Relaxed surfaces of Y3Ni6Zn5 (Immm)

Miller indices refer to the conventional cell with roughly a = 4.2 Å, b = 8.8 Å, c = 12.2 Å. A slab's termination, or an adsorbate's site, needn't be the most stable one. Unless it was free, the lattice is the bulk crystal's, which may come from another functional.

A (001) slab (12 Ni, 6 Y and 10 Zn atoms), relaxed in r2SCAN:
28
Lattice="4.1206 0 0 0 8.7454 0 0 0 25.7051" pbc="T T F"
Y 0 0 7.675
Zn 0 3.087 7.828
Zn 0 5.658 7.828
Ni 2.06 1.921 8.518
Ni 2.06 6.824 8.518
Ni 0 1.731 9.845
Ni 0 7.014 9.845
Zn 2.06 0 9.875
Y 2.06 4.373 9.86
Ni 2.06 1.972 11.217
Ni 2.06 6.773 11.217
Zn 0 3.008 11.976
Zn 0 5.737 11.976
Y 0 0 12.061
Y 2.06 4.373 13.644
Zn 2.06 1.365 13.729
Zn 2.06 7.381 13.729
Ni 0 2.4 14.488
Ni 0 6.345 14.488
Y 0 0 15.845
Zn 0 4.373 15.83
Ni 2.06 2.641 15.86
Ni 2.06 6.104 15.86
Ni 0 2.452 17.187
Ni 0 6.294 17.187
Zn 2.06 1.286 17.877
Zn 2.06 7.46 17.877
Y 2.06 4.373 18.03

A (010) slab (18 Ni, 9 Y and 15 Zn atoms), relaxed in r2SCAN with the first 14 atoms held:
42
Lattice="4.1206 0 0 0 12.042 0 0 0 27.0381" pbc="T T F"
Zn 2.06 2.192 12.023
Zn 2.06 9.85 12.023
Ni 0 6.021 12.48
Ni 2.06 4.697 12.621
Ni 2.06 7.345 12.621
Ni 0 1.324 13.037
Ni 0 10.718 13.037
Ni 2.06 0 13.178
Zn 0 3.829 13.635
Zn 0 8.213 13.635
Zn 0 0 15.015
Y 2.06 2.184 15.015
Y 2.06 6.021 15.015
Y 2.06 9.858 15.015
Zn 0 3.678 7.791
Zn 0 8.364 7.791
Ni 0 1.206 8.247
Ni 0 10.836 8.247
Ni 2.06 0 8.466
Ni 2.06 4.78 8.602
Ni 2.06 7.262 8.602
Ni 0 6.021 8.81
Zn 2.06 2.336 8.877
Zn 2.06 9.706 8.877
Y 0 0 10.613
Y 0 3.845 10.639
Zn 2.06 6.021 10.622
Y 0 8.197 10.639
Zn 0 3.901 16.369
Zn 0 8.141 16.369
Ni 2.06 0 16.856
Ni 0 1.419 16.939
Ni 0 10.623 16.939
Ni 2.06 4.666 17.508
Ni 2.06 7.376 17.508
Ni 0 6.021 17.678
Zn 2.06 2.173 18.052
Zn 2.06 9.869 18.052
Y 0 0 19.041
Y 0 3.847 19.305
Y 0 8.195 19.305
Zn 2.06 6.021 19.477

A (011) slab (24 Ni, 12 Y and 20 Zn atoms), relaxed in r2SCAN:
56
Lattice="7.7213 0 0 -2.199 7.9424 0 0 0 29.4524" pbc="T T F"
Zn 3.76 3.149 7.758
Ni 1.672 2.604 8.699
Ni 0.957 6.68 8.666
Zn 1.31 0.262 8.922
Y 6.334 1.766 8.909
Zn 0.157 4.428 8.913
Y 5.118 5.696 8.891
Ni 3.56 1.068 9.222
Ni 2.487 4.877 9.232
Ni 2.962 7.238 9.803
Ni 4.143 3.281 10.083
Zn 6.359 3.923 11
Zn 5.145 7.825 10.986
Y 0.59 6.584 11.208
Zn 4.728 1.22 11.345
Y 1.66 2.59 11.25
Zn 3.564 5.349 11.361
Ni 6.975 1.932 12.315
Ni 5.881 5.913 12.339
Ni 0.789 0.229 13.174
Ni -0.337 4.179 13.254
Y 4.642 3.425 13.395
Y 3.599 7.409 13.525
Zn 3.169 0.854 13.594
Zn 2.036 4.866 13.619
Ni 1.351 2.514 13.899
Ni 0.216 6.476 13.907
Zn 6.903 1.99 14.716
Zn 5.825 5.81 14.736
Ni 4.791 1.324 15.546
Ni 3.656 5.285 15.553
Zn 2.971 2.934 15.833
Y 1.408 0.391 15.928
Zn 1.838 6.946 15.859
Y 0.365 4.375 16.057
Ni 5.345 3.621 16.198
Ni 4.218 7.571 16.278
Ni 6.848 1.887 17.113
Ni 5.754 5.868 17.138
Zn 1.443 2.451 18.091
Zn 0.279 6.58 18.108
Y 4.417 1.216 18.245
Y 3.347 5.209 18.202
Zn 6.37 3.877 18.453
Zn 5.385 7.917 18.467
Ni 0.864 4.519 19.37
Ni 2.045 0.562 19.649
Ni 2.52 2.922 20.221
Ni 1.447 6.732 20.23
Zn 4.851 3.372 20.54
Y -1.327 6.033 20.544
Zn 3.697 7.538 20.53
Y -0.111 2.104 20.562
Ni 4.05 1.12 20.786
Ni 3.335 5.196 20.753
Zn 1.247 4.651 21.695

A (123) slab (30 Ni, 15 Y and 25 Zn atoms), relaxed in r2SCAN:
70
Lattice="7.7213 0 0 -2.7537 11.6968 0 0 0 26.6476" pbc="T T F"
Zn -1.068 5.46 7.906
Zn 3.614 9.137 7.881
Ni -0.22 7.667 8.242
Zn 3.58 0.619 8.447
Y 5.979 2.394 8.419
Ni 1.317 1.442 8.531
Ni 1.365 9.427 8.522
Y -1.392 10.259 8.621
Y 2.158 6.487 8.696
Ni 3.178 3.026 8.844
Ni 2.943 11.206 8.865
Ni 4.56 5.006 9.032
Zn 5.163 7.423 8.981
Zn 0.775 3.647 9.299
Zn 7.479 0.505 10.162
Zn 0.267 8.415 10.419
Ni 0.875 10.81 10.361
Ni 2.542 4.631 10.569
Ni 5.147 0.978 10.725
Y -0.86 5.643 10.786
Zn 4.684 3.546 10.861
Y 2.349 1.645 11.031
Ni 4.131 6.418 11.022
Y 3.283 9.511 10.987
Ni 6.89 2.695 11.158
Ni 5.671 8.246 11.39
Zn -1.375 10.587 11.581
Zn 1.775 6.647 11.816
Zn 0.916 3.836 12.43
Zn 1.319 11.523 12.672
Ni 4.782 2.185 12.801
Ni 3.63 7.756 13.017
Ni 6.283 4.109 13.122
Y 7.152 0.951 13.324
Y 3.555 4.825 13.332
Zn 5.775 6.8 13.324
Y 0.274 8.775 13.316
Ni 5.267 9.491 13.526
Ni 0.199 5.843 13.631
Ni -0.954 11.415 13.847
Zn 2.51 2.077 13.975
Zn 2.912 9.764 14.218
Zn 2.053 6.953 14.831
Zn 5.204 3.012 15.067
Ni 5.879 5.354 15.257
Ni 4.66 10.905 15.49
Y 4.233 0.258 15.616
Ni -0.303 7.182 15.626
Y 0.546 4.089 15.661
Zn -0.855 10.053 15.787
Ni 1.435 0.925 15.923
Y 4.688 7.956 15.861
Ni 1.287 8.968 16.079
Zn 3.561 5.185 16.229
Ni 2.954 2.79 16.286
Zn 6.825 1.398 16.486
Zn 3.054 9.952 17.348
Ni -0.732 8.594 17.615
Zn -1.334 6.176 17.667
Ni 0.885 2.393 17.782
Ni 0.65 10.573 17.804
Y 5.22 3.341 18.027
Y 1.67 7.113 17.952
Ni 5.265 0.46 18.117
Ni 2.464 4.173 18.125
Zn 3.002 1.284 18.2
Y -2.15 11.206 18.228
Ni 4.049 5.933 18.406
Zn 4.897 8.14 18.741
Zn 0.214 4.462 18.767
